Relaxed surfaces of Re2Si2GaAl (P4mm)

Miller indices refer to the conventional cell with roughly a = 3.1 Å, c = 8.0 Å. A slab's termination, or an adsorbate's site, needn't be the most stable one. Unless it was free, the lattice is the bulk crystal's, which may come from another functional.

A (001) slab (2 Al, 2 Ga, 4 Re and 4 Si atoms), relaxed in r2SCAN with the first 4 atoms held:
12
Lattice="3.1802 0 0 0 3.1802 0 0 0 29.1751" pbc="T T F"
Re 1.59 1.59 12.415
Ga 0 0 13.893
Al 1.59 1.59 15.282
Re 0 0 16.73
Al 1.59 1.59 7.313
Re 0 0 8.725
Si 1.59 1.59 9.905
Si 0 0 11.249
Si 1.59 1.59 17.91
Si 0 0 19.264
Re 1.59 1.59 20.389
Ga 0 0 21.925

A (110) slab (5 Al, 5 Ga, 10 Re and 10 Si atoms), relaxed in r2SCAN:
30
Lattice="4.4974 0 0 0 8.0221 0 0 0 23.5149" pbc="T T F"
Ga 0 5.19 7.085
Al 2.249 6.566 7.212
Si 2.249 1.17 7.287
Si 0 2.556 7.296
Re 0 0.018 7.359
Re 2.249 3.706 7.363
Si 0 1.177 9.512
Si 2.249 2.531 9.512
Re 0 3.704 9.538
Ga 2.249 5.183 9.495
Al 0 6.56 9.473
Re 2.249 8.015 9.541
Si 2.249 1.181 11.757
Si 0 2.529 11.757
Re 2.249 3.714 11.757
Ga 0 5.203 11.757
Al 2.249 6.553 11.757
Re 0 8.005 11.757
Si 0 1.177 14.003
Si 2.249 2.531 14.003
Re 0 3.704 13.977
Ga 2.249 5.183 14.02
Al 0 6.56 14.042
Re 2.249 8.015 13.974
Re 0 0.018 16.156
Si 2.249 1.17 16.228
Si 0 2.556 16.219
Re 2.249 3.706 16.152
Al 2.249 6.566 16.303
Ga 0 5.19 16.43

A (102) slab (5 Al, 5 Ga, 10 Re and 10 Si atoms), relaxed in r2SCAN with the first 12 atoms held:
30
Lattice="3.1802 0 0 0 10.2376 0 0 0 26.5821" pbc="T T F"
Ga 0 2.085 10.996
Re 1.59 10.177 11.324
Si 0 8.277 11.846
Si 1.59 6.219 12.244
Re 0 4.308 12.759
Al 1.59 2.186 13.105
Ga 0 0.11 13.488
Re 1.59 8.202 13.816
Si 0 6.301 14.338
Si 1.59 4.243 14.736
Re 0 2.333 15.251
Al 1.59 0.21 15.597
Si 1.59 10.131 7.36
Re 0 8.295 7.859
Al 1.59 6.171 8.123
Ga 0 3.854 8.352
Re 1.59 1.877 8.88
Si 0 0.029 9.332
Si 1.59 8.212 9.763
Re 0 6.284 10.276
Al 1.59 4.169 10.553
Ga 0 8.361 16.023
Re 1.59 6.222 16.312
Si 0 4.312 16.817
Si 1.59 2.233 17.246
Re 0 0.389 17.695
Al 1.59 8.601 18.172
Ga 0 6.349 18.562
Re 1.59 4.202 18.72
Si 0 2.38 19.198

A (101) slab (5 Al, 5 Ga, 10 Re and 10 Si atoms), relaxed in r2SCAN with the first 10 atoms held:
30
Lattice="3.1802 0 0 0 8.6294 0 0 0 28.3355" pbc="T T F"
Si 0 0.018 12.199
Al 1.59 4.351 12.206
Ga 0 2.474 13.173
Si 1.59 6.792 13.174
Re 1.59 0.515 14.106
Re 0 5.111 14.218
Al 1.59 3.179 15.163
Si 0 7.475 15.155
Ga 0 1.302 16.129
Si 1.59 5.62 16.13
Si 1.59 0.468 7.429
Ga 0 4.72 7.382
Re 1.59 2.815 8.273
Re 0 7.444 8.352
Si 0 1.186 9.224
Al 1.59 5.544 9.238
Ga 0 3.657 10.216
Si 1.59 7.974 10.203
Re 1.59 1.693 11.167
Re 0 6.283 11.28
Re 1.59 7.974 17.047
Re 0 3.937 17.154
Al 1.59 1.997 18.124
Si 0 6.296 18.119
Ga 0 0.113 19.13
Si 1.59 4.449 19.104
Re 0 2.819 20.049
Re 1.59 6.81 19.977
Si 0 5.166 20.901
Al 1.59 0.958 20.971
